Relaxed surfaces of PrHfPd6 (P4/mmm)

Miller indices refer to the conventional cell with roughly a = 4.1 Å, c = 8.2 Å. A slab's termination, or an adsorbate's site, needn't be the most stable one. Unless it was free, the lattice is the bulk crystal's, which may come from another functional.

A (112) slab (4 Hf, 24 Pd and 4 Pr atoms), relaxed in r2SCAN:
32
Lattice="5.7814 0 0 0 9.9981 0 0 0 22.8041" pbc="T T F"
Pr 0 6.655 7.636
Pd 1.461 3.962 7.853
Pd 4.32 3.962 7.853
Pd 2.891 6.734 7.889
Pd 0 1.584 7.968
Pd 1.47 9.26 7.985
Pd 4.312 9.26 7.985
Hf 2.891 1.623 8.116
Pd 0 5.016 10.14
Pr 2.891 4.971 10.15
Pd 1.441 2.361 10.229
Pd 4.341 2.361 10.229
Pd 1.427 7.576 10.247
Pd 4.355 7.576 10.247
Hf 0 9.96 10.175
Pd 2.891 9.961 10.293
Pd 0 8.332 12.511
Pd 1.464 0.72 12.558
Pd 4.318 0.72 12.558
Pd 1.45 5.934 12.576
Pd 4.331 5.934 12.576
Hf 2.891 8.333 12.629
Pr 0 3.325 12.654
Pd 2.891 3.28 12.664
Hf 0 6.672 14.688
Pd 2.891 6.711 14.836
Pd 1.421 9.034 14.819
Pd 4.361 9.034 14.819
Pd 0 1.561 14.915
Pd 1.43 4.333 14.951
Pd 4.352 4.333 14.951
Pr 2.891 1.64 15.168

A (112) slab with H added as an adsorbate (1 H, 8 Hf, 48 Pd and 8 Pr atoms), relaxed in r2SCAN with the first 32 atoms held:
65
Lattice="5.7814 9.9981 0 -5.7814 9.9981 0 0 0 22.8041" pbc="T T F"
Pr 0 6.655 6.386
Pr 0 16.653 6.386
Pd -1.461 3.962 6.603
Pd 1.461 3.962 6.603
Pd -2.891 6.734 6.639
Pd 2.891 6.734 6.639
Pd -1.461 13.96 6.603
Pd 1.461 13.96 6.603
Pd 0 1.584 6.718
Pd -4.312 9.26 6.735
Pd -1.47 9.26 6.735
Pd 1.47 9.26 6.735
Pd 4.312 9.26 6.735
Pd 0 11.582 6.718
Hf -2.891 11.621 6.866
Hf 2.891 11.621 6.866
Pd 0 5.016 8.89
Hf 0 9.96 8.925
Pr -2.891 14.969 8.9
Pd 0 15.014 8.89
Pr 2.891 14.969 8.9
Hf 0 19.958 8.925
Pd -4.355 7.576 8.997
Pd -1.427 7.576 8.997
Pd 1.427 7.576 8.997
Pd 4.355 7.576 8.997
Pd -2.891 9.961 9.043
Pd 2.891 9.961 9.043
Pd -4.341 12.359 8.979
Pd -1.441 12.359 8.979
Pd 1.441 12.359 8.979
Pd 4.341 12.359 8.979
Pd -1.449 5.928 11.327
Pd 1.449 5.928 11.327
Pd 0 8.331 11.257
Pd -4.321 10.722 11.31
Pd -1.461 10.716 11.302
Pd 1.461 10.716 11.302
Pd 4.321 10.722 11.31
Pd -1.448 15.933 11.323
Pd 1.448 15.933 11.323
Pd 0 18.331 11.261
Pr 0 3.327 11.398
Hf -2.891 8.331 11.374
Hf 2.891 8.331 11.374
Pd -2.894 13.282 11.41
Pr 0 13.325 11.401
Pd 2.894 13.282 11.41
Hf 0 6.692 13.429
Hf 0 16.672 13.438
Pd -2.89 6.705 13.582
Pd 2.89 6.705 13.582
Pd -4.361 9.034 13.569
Pd -1.423 9.029 13.571
Pd 1.423 9.029 13.571
Pd 4.361 9.034 13.569
Pd 0 1.585 13.709
Pd -1.423 4.328 13.737
Pd 1.423 4.328 13.737
Pd 0 11.561 13.672
Pd -1.43 14.326 13.698
Pd 1.43 14.326 13.698
Pr -2.864 11.625 13.893
Pr 2.864 11.625 13.893
H 0 3.307 14.41

A (112) slab with H added as an adsorbate (1 H, 8 Hf, 48 Pd and 8 Pr atoms), relaxed in r2SCAN with the first 32 atoms held:
65
Lattice="5.7814 9.9981 0 -5.7814 9.9981 0 0 0 22.8041" pbc="T T F"
Pr 0 6.655 6.386
Pr 0 16.653 6.386
Pd -1.461 3.962 6.603
Pd 1.461 3.962 6.603
Pd -2.891 6.734 6.639
Pd 2.891 6.734 6.639
Pd -1.461 13.96 6.603
Pd 1.461 13.96 6.603
Pd 0 1.584 6.718
Pd -4.312 9.26 6.735
Pd -1.47 9.26 6.735
Pd 1.47 9.26 6.735
Pd 4.312 9.26 6.735
Pd 0 11.582 6.718
Hf -2.891 11.621 6.866
Hf 2.891 11.621 6.866
Pd 0 5.016 8.89
Hf 0 9.96 8.925
Pr -2.891 14.969 8.9
Pd 0 15.014 8.89
Pr 2.891 14.969 8.9
Hf 0 19.958 8.925
Pd -4.355 7.576 8.997
Pd -1.427 7.576 8.997
Pd 1.427 7.576 8.997
Pd 4.355 7.576 8.997
Pd -2.891 9.961 9.043
Pd 2.891 9.961 9.043
Pd -4.341 12.359 8.979
Pd -1.441 12.359 8.979
Pd 1.441 12.359 8.979
Pd 4.341 12.359 8.979
Pd -1.449 5.932 11.318
Pd 1.455 5.934 11.333
Pd 0.007 8.332 11.269
Hf 2.891 8.327 11.349
Pd -4.318 10.715 11.307
Pd -1.464 10.715 11.307
Pd 1.464 10.711 11.31
Pd 4.318 10.711 11.31
Pd -1.455 15.932 11.333
Pd 1.449 15.93 11.318
Pd -0.007 18.33 11.269
Pr 0.002 3.323 11.402
Hf -2.891 8.331 11.376
Pd -2.891 13.276 11.409
Pr -0.002 13.321 11.402
Pd 2.891 13.28 11.398
Hf -0.027 6.655 13.431
Hf 0.027 16.653 13.431
Pd -2.891 6.708 13.585
Pd 2.891 6.71 13.611
Pd -4.361 9.03 13.569
Pd -1.42 9.03 13.569
Pd 1.426 9.023 13.588
Pd 4.355 9.023 13.588
Pd -0.002 1.565 13.667
Pd -1.428 4.325 13.706
Pd 1.426 4.329 13.7
Pd 0.002 11.563 13.667
Pd -1.426 14.327 13.7
Pd 1.428 14.323 13.706
Pr -2.891 11.634 13.915
Pr 2.891 11.666 13.891
H 2.891 8.378 14.517

A (112) slab with H added as an adsorbate (1 H, 8 Hf, 48 Pd and 8 Pr atoms), relaxed in r2SCAN with the first 32 atoms held:
65
Lattice="5.7814 9.9981 0 -5.7814 9.9981 0 0 0 22.8041" pbc="T T F"
Pr 0 6.655 6.386
Pr 0 16.653 6.386
Pd -1.461 3.962 6.603
Pd 1.461 3.962 6.603
Pd -2.891 6.734 6.639
Pd 2.891 6.734 6.639
Pd -1.461 13.96 6.603
Pd 1.461 13.96 6.603
Pd 0 1.584 6.718
Pd -4.312 9.26 6.735
Pd -1.47 9.26 6.735
Pd 1.47 9.26 6.735
Pd 4.312 9.26 6.735
Pd 0 11.582 6.718
Hf -2.891 11.621 6.866
Hf 2.891 11.621 6.866
Pd 0 5.016 8.89
Hf 0 9.96 8.925
Pr -2.891 14.969 8.9
Pd 0 15.014 8.89
Pr 2.891 14.969 8.9
Hf 0 19.958 8.925
Pd -4.355 7.576 8.997
Pd -1.427 7.576 8.997
Pd 1.427 7.576 8.997
Pd 4.355 7.576 8.997
Pd -2.891 9.961 9.043
Pd 2.891 9.961 9.043
Pd -4.341 12.359 8.979
Pd -1.441 12.359 8.979
Pd 1.441 12.359 8.979
Pd 4.341 12.359 8.979
Pd -1.447 5.93 11.323
Pd 1.447 5.93 11.323
Pd 0 8.33 11.254
Pd -4.319 10.716 11.308
Pd -1.463 10.715 11.306
Pd 1.463 10.715 11.306
Pd 4.319 10.716 11.308
Pd -1.449 15.929 11.322
Pd 1.449 15.929 11.322
Pd 0 18.324 11.26
Pr 0 3.324 11.41
Hf -2.894 8.334 11.375
Hf 2.894 8.334 11.375
Pd -2.902 13.278 11.426
Pr 0 13.318 11.405
Pd 2.902 13.278 11.426
Hf 0 6.685 13.432
Hf 0 16.662 13.438
Pd -2.893 6.707 13.581
Pd 2.893 6.707 13.581
Pd -4.359 9.022 13.573
Pd -1.419 9.023 13.571
Pd 1.419 9.023 13.571
Pd 4.359 9.022 13.573
Pd 0 1.537 13.653
Pd -1.447 4.297 13.723
Pd 1.447 4.297 13.723
Pd 0 11.551 13.669
Pd -1.432 14.326 13.698
Pd 1.432 14.326 13.698
Pr -2.882 11.618 13.912
Pr 2.882 11.618 13.912
H 0 4.699 14.685

A (112) slab with N added as an adsorbate (8 Hf, 1 N, 48 Pd and 8 Pr atoms), relaxed in r2SCAN with the first 32 atoms held:
65
Lattice="5.7814 9.9981 0 -5.7814 9.9981 0 0 0 22.8041" pbc="T T F"
Pr 0 6.655 6.386
Pr 0 16.653 6.386
Pd -1.461 3.962 6.603
Pd 1.461 3.962 6.603
Pd -2.891 6.734 6.639
Pd 2.891 6.734 6.639
Pd -1.461 13.96 6.603
Pd 1.461 13.96 6.603
Pd 0 1.584 6.718
Pd -4.312 9.26 6.735
Pd -1.47 9.26 6.735
Pd 1.47 9.26 6.735
Pd 4.312 9.26 6.735
Pd 0 11.582 6.718
Hf -2.891 11.621 6.866
Hf 2.891 11.621 6.866
Pd 0 5.016 8.89
Hf 0 9.96 8.925
Pr -2.891 14.969 8.9
Pd 0 15.014 8.89
Pr 2.891 14.969 8.9
Hf 0 19.958 8.925
Pd -4.355 7.576 8.997
Pd -1.427 7.576 8.997
Pd 1.427 7.576 8.997
Pd 4.355 7.576 8.997
Pd -2.891 9.961 9.043
Pd 2.891 9.961 9.043
Pd -4.341 12.359 8.979
Pd -1.441 12.359 8.979
Pd 1.441 12.359 8.979
Pd 4.341 12.359 8.979
Pd 0 8.359 11.239
Pd -1.436 5.945 11.345
Pd 1.436 5.945 11.345
Pd -4.315 10.715 11.303
Pd -1.47 10.722 11.305
Pd 1.47 10.722 11.305
Pd 4.315 10.715 11.303
Pd -1.447 15.927 11.313
Pd 1.447 15.927 11.313
Pd 0 18.328 11.259
Pr 0 3.336 11.407
Hf -2.889 8.323 11.37
Hf 2.889 8.323 11.37
Pd -2.9 13.263 11.42
Pr 0 13.317 11.388
Pd 2.9 13.263 11.42
Hf 0 16.646 13.44
Pd 0 1.501 13.628
Pd -2.924 6.712 13.577
Hf 0 6.743 13.569
Pd 2.924 6.712 13.577
Pd -4.366 9.029 13.562
Pd 4.366 9.029 13.562
Pd -1.439 9.069 13.566
Pd 1.439 9.069 13.566
Pd -1.595 4.252 13.731
Pd 1.595 4.252 13.732
Pd 0 11.581 13.668
Pd -1.406 14.315 13.693
Pd 1.406 14.315 13.693
Pr -2.869 11.628 13.95
Pr 2.868 11.628 13.95
N 0 5.054 14.613

A (112) slab with N added as an adsorbate (8 Hf, 1 N, 48 Pd and 8 Pr atoms), relaxed in r2SCAN with the first 32 atoms held:
65
Lattice="5.7814 9.9981 0 -5.7814 9.9981 0 0 0 22.8041" pbc="T T F"
Pr 0 6.655 6.386
Pr 0 16.653 6.386
Pd -1.461 3.962 6.603
Pd 1.461 3.962 6.603
Pd -2.891 6.734 6.639
Pd 2.891 6.734 6.639
Pd -1.461 13.96 6.603
Pd 1.461 13.96 6.603
Pd 0 1.584 6.718
Pd -4.312 9.26 6.735
Pd -1.47 9.26 6.735
Pd 1.47 9.26 6.735
Pd 4.312 9.26 6.735
Pd 0 11.582 6.718
Hf -2.891 11.621 6.866
Hf 2.891 11.621 6.866
Pd 0 5.016 8.89
Hf 0 9.96 8.925
Pr -2.891 14.969 8.9
Pd 0 15.014 8.89
Pr 2.891 14.969 8.9
Hf 0 19.958 8.925
Pd -4.355 7.576 8.997
Pd -1.427 7.576 8.997
Pd 1.427 7.576 8.997
Pd 4.355 7.576 8.997
Pd -2.891 9.961 9.043
Pd 2.891 9.961 9.043
Pd -4.341 12.359 8.979
Pd -1.441 12.359 8.979
Pd 1.441 12.359 8.979
Pd 4.341 12.359 8.979
Pd -1.453 5.942 11.349
Pd 1.463 5.929 11.316
Pd 0.002 8.334 11.261
Pd -4.328 10.717 11.308
Pd -1.469 10.716 11.305
Pd 1.462 10.72 11.3
Pd 4.311 10.716 11.312
Pd -1.445 15.927 11.315
Pd -0.007 18.327 11.262
Pr -0.001 3.339 11.394
Hf -2.891 8.335 11.352
Hf 2.889 8.332 11.37
Pd 2.901 13.247 11.43
Pd -2.896 13.271 11.402
Pr -0.002 13.319 11.381
Pd 1.451 15.958 11.354
Hf 0.096 6.712 13.536
Pd -4.378 9.009 13.535
Pd -1.458 9.061 13.541
Hf -0.046 16.638 13.454
Pd -0.035 1.563 13.636
Pd 2.905 6.698 13.591
Pd 4.362 9.026 13.57
Pd 1.436 9.064 13.569
Pd 1.457 4.27 13.685
Pd -2.971 6.675 13.66
Pd -0.022 11.575 13.655
Pd -1.451 14.298 13.691
Pd 1.358 14.278 13.704
Pd -1.537 4.194 13.763
Pr -2.913 11.632 13.913
Pr 2.85 11.598 13.967
N -1.398 5.975 14.638
